Relaxed point defects in InBO3 (R-3c)

Each is one defect in a periodic cell, named by the atoms that it adds and removes. Nearby atoms may have rearranged, and its site needn't be the most stable one. Unless it was free, the lattice is the bulk crystal's, which may come from another functional.

One O vacancy (B16In16O47), loosely relaxed in r2SCAN:
79
Lattice="-4.8407 -8.3844 0 -9.6815 0 0 -4.8407 -2.7948 -10.3427" pbc="T T T"
In -14.524 -11.174 -10.333
In -12.096 -6.961 -10.322
B -16.943 -9.76 -9.055
O -16.265 -8.563 -9.059
O -9.027 -6.746 -9.069
B -14.52 -5.584 -9.059
O -13.826 -4.397 -9.089
O -13.474 -9.771 -9.049
B -12.099 -9.769 -9.044
O -8.64 -9.782 -9.029
O -11.41 -8.575 -9.044
O -13.84 -6.781 -9.047
O -6.219 -5.576 -9.047
O -11.096 -5.531 -8.99
B -9.721 -5.545 -9.023
O -8.996 -4.37 -9.031
O -11.413 -2.565 -9.039
O -6.559 -2.573 -9.024
In -14.52 -8.385 -7.759
In -9.675 -8.346 -7.779
In -7.242 -4.184 -7.753
In -12.203 -4.067 -7.656
O -15.207 -9.99 -6.478
O -12.775 -8.181 -6.469
O -7.949 -8.178 -6.479
O -15.554 -6.982 -6.475
B -12.09 -6.981 -6.463
O -10.714 -6.992 -6.455
B -7.248 -6.992 -6.462
O -7.929 -5.79 -6.455
O -5.376 -3.981 -6.494
B -9.672 -2.794 -6.463
O -8.286 -2.795 -6.464
B -4.728 -2.791 -6.459
O -10.234 -9.996 -6.437
O -12.785 -5.791 -6.439
O -10.366 -3.983 -6.448
In -12.213 -1.536 -5.276
In -9.684 -5.59 -5.166
In -7.248 -1.398 -5.174
In -14.51 -5.629 -5.143
B -14.565 -8.43 -3.904
O -11.063 -8.397 -3.877
B -9.682 -8.388 -3.866
O -6.258 -8.445 -3.938
O -13.872 -7.229 -3.857
O -9.003 -7.193 -3.879
O -11.423 -5.412 -3.869
O -6.571 -5.4 -3.884
B -12.103 -4.215 -3.869
O -8.633 -4.201 -3.875
B -7.258 -4.205 -3.884
O -3.8 -4.194 -3.891
O -11.415 -3.026 -3.886
O -6.558 -3.017 -3.909
O -8.997 -1.22 -3.895
O -4.148 -1.192 -3.837
In -12.118 -7.001 -2.581
In -7.256 -7.021 -2.606
In -9.692 -2.801 -2.595
In -4.846 -2.802 -2.58
O -12.793 -8.593 -1.282
O -7.948 -8.586 -1.278
O -10.371 -6.785 -1.292
O -5.541 -6.784 -1.289
O -13.157 -5.592 -1.292
B -9.674 -5.592 -1.292
O -8.298 -5.592 -1.294
B -4.854 -5.591 -1.292
O -10.369 -4.397 -1.289
O -5.542 -4.396 -1.294
O -7.948 -2.596 -1.305
O -3.111 -2.588 -1.298
O -10.726 -1.395 -1.305
B -7.263 -1.402 -1.285
O -5.886 -1.402 -1.281
B -2.422 -1.396 -1.298
In -4.853 -8.379 -0.005
In -2.434 -4.176 -0.009

One O vacancy (B16In16O47, charge -2), loosely relaxed in r2SCAN:
79
Lattice="-4.8407 -8.3844 0 -9.6815 0 0 -4.8407 -2.7948 -10.3427" pbc="T T T"
In -7.274 -6.962 -10.333
In -12.119 -6.949 -10.314
O -13.872 -4.501 -9.387
O -16.254 -10.878 -9.331
B -16.929 -9.722 -9.174
O -13.458 -9.77 -9.05
O -8.632 -9.731 -9.11
O -11.392 -8.584 -9.08
O -16.259 -8.52 -9.053
B -14.56 -5.631 -9.143
O -11.06 -5.555 -9.091
B -12.087 -9.771 -9.049
O -13.866 -6.825 -9.041
O -8.993 -6.743 -9.048
O -6.254 -5.609 -8.991
B -9.698 -5.545 -9.041
O -8.979 -4.363 -9.002
O -6.551 -2.58 -9.037
In -9.663 -8.349 -7.79
In -14.538 -8.417 -7.731
In -7.193 -4.157 -7.7
In -12.269 -4.006 -7.718
O -15.24 -10.029 -6.49
O -10.317 -9.943 -6.494
O -12.759 -8.24 -6.499
O -7.949 -8.155 -6.494
O -15.542 -6.989 -6.453
O -10.712 -7.013 -6.461
B -7.236 -6.99 -6.457
O -8.263 -2.756 -6.473
B -12.095 -7.025 -6.414
O -7.891 -5.769 -6.424
O -5.343 -3.897 -6.363
B -9.658 -2.806 -6.416
O -12.78 -5.873 -6.282
O -10.291 -3.995 -6.312
B -4.676 -2.672 -6.248
In -2.684 -1.668 -5.321
In -9.686 -5.608 -5.176
In -7.237 -1.4 -5.181
In -14.507 -5.604 -5.14
O -6.285 -8.461 -3.939
B -14.598 -8.44 -3.919
O -11.086 -8.36 -3.896
O -9.015 -7.168 -3.87
O -6.556 -5.388 -3.852
O -8.621 -4.213 -3.853
B -7.254 -4.199 -3.865
O -6.558 -3.01 -3.898
O -9.02 -1.228 -3.939
B -9.708 -8.36 -3.797
O -13.904 -7.242 -3.847
O -11.392 -5.415 -3.81
O -3.789 -4.258 -3.764
B -12.092 -4.233 -3.792
O -11.436 -3.035 -3.805
O -4.167 -1.124 -3.639
In -12.141 -7.005 -2.581
In -7.251 -7.032 -2.63
In -9.682 -2.794 -2.607
In -4.856 -2.807 -2.56
O -12.833 -8.629 -1.381
O -10.351 -6.772 -1.355
O -7.908 -2.629 -1.39
O -7.914 -8.563 -1.251
O -5.537 -6.784 -1.308
O -13.153 -5.597 -1.271
B -9.667 -5.582 -1.312
O -8.288 -5.59 -1.304
B -4.849 -5.593 -1.288
O -10.354 -4.381 -1.268
O -5.536 -4.404 -1.283
O -3.128 -2.568 -1.251
O -10.734 -1.39 -1.348
B -7.264 -1.413 -1.336
O -5.892 -1.39 -1.304
B -2.418 -1.39 -1.297
In -14.52 -8.371 -0.022
In -9.65 -8.381 -0.014

One O vacancy (B16In16O47, charge -1, atomic moments summing to 0.8 μB), loosely relaxed in r2SCAN:
79
Lattice="-4.8407 -8.3844 0 -9.6815 0 0 -4.8407 -2.7948 -10.3427" pbc="T T T"
In -12.108 -6.969 -10.332
In -7.273 -6.971 -10.336
O -13.844 -4.442 -9.209
O -11.396 -2.542 -9.178
B -16.929 -9.753 -9.108
O -8.628 -9.768 -9.057
O -11.398 -8.576 -9.064
O -16.26 -8.549 -9.059
O -9.002 -6.748 -9.056
B -14.536 -5.608 -9.095
O -13.464 -9.766 -9.049
B -12.092 -9.765 -9.046
O -13.851 -6.805 -9.05
O -6.233 -5.595 -9.017
O -11.067 -5.547 -9.038
B -9.693 -5.547 -9.033
O -8.981 -4.366 -9.015
O -6.556 -2.574 -9.032
In -9.665 -8.349 -7.782
In -14.531 -8.403 -7.739
In -7.204 -4.162 -7.72
In -12.183 -4.085 -7.719
O -15.227 -10.017 -6.483
O -10.319 -9.942 -6.462
O -12.769 -8.208 -6.484
O -7.944 -8.156 -6.49
O -15.542 -6.974 -6.467
O -10.715 -6.994 -6.467
B -7.237 -6.982 -6.461
O -8.273 -2.772 -6.465
B -12.094 -7.002 -6.449
O -12.788 -5.829 -6.395
O -7.902 -5.768 -6.44
O -10.319 -4.001 -6.397
O -5.332 -3.904 -6.418
B -9.664 -2.804 -6.444
B -4.7 -2.683 -6.291
In -2.654 -1.646 -5.336
In -12.097 -9.772 -5.173
In -9.679 -5.599 -5.175
In -14.502 -5.603 -5.149
O -6.277 -8.463 -3.949
B -14.59 -8.437 -3.921
O -11.082 -8.372 -3.881
O -13.894 -7.236 -3.869
O -9.017 -7.174 -3.876
O -6.563 -5.389 -3.876
O -8.63 -4.203 -3.867
B -7.258 -4.198 -3.875
O -6.566 -3.007 -3.898
O -9.011 -1.225 -3.916
B -9.702 -8.369 -3.825
O -11.411 -5.419 -3.847
B -12.098 -4.227 -3.826
O -3.795 -4.239 -3.806
O -11.427 -3.035 -3.845
O -4.165 -1.151 -3.722
In -12.141 -7.004 -2.585
In -7.252 -7.034 -2.625
In -9.69 -2.794 -2.607
In -4.849 -2.8 -2.566
O -12.812 -8.608 -1.328
O -7.929 -8.577 -1.263
O -10.374 -6.779 -1.324
O -5.539 -6.787 -1.301
O -13.158 -5.599 -1.277
B -9.678 -5.592 -1.309
O -8.301 -5.598 -1.308
B -4.854 -5.594 -1.289
O -10.368 -4.393 -1.285
O -5.536 -4.399 -1.289
O -7.937 -2.609 -1.339
O -3.116 -2.582 -1.268
O -10.728 -1.403 -1.313
B -7.266 -1.407 -1.307
O -5.892 -1.399 -1.286
B -2.418 -1.396 -1.293
In -9.661 -8.377 -0.007
In -4.845 -8.374 -0.011
